Relaxed surfaces of Hf2SeBr2 (P63/mmc)

Miller indices refer to the conventional cell with roughly a = 3.5 Å, c = 21.3 Å. A slab's termination, or an adsorbate's site, needn't be the most stable one. Unless it was free, the lattice is the bulk crystal's, which may come from another functional.

A (0001) slab (4 Br, 4 Hf and 2 Se atoms), relaxed in r2SCAN+D4:
10
Lattice="3.513 0 0 -1.7565 3.0424 0 0 0 32.7584" pbc="T T F"
Br 1.757 1.014 7.5
Hf 0 2.028 9.342
Se 1.757 1.014 11.101
Hf 0 2.028 12.863
Br 1.757 1.014 14.704
Br 0 2.028 18.054
Hf 1.757 1.014 19.895
Se 0 2.028 21.657
Hf 1.757 1.014 23.417
Br 0 2.028 25.258
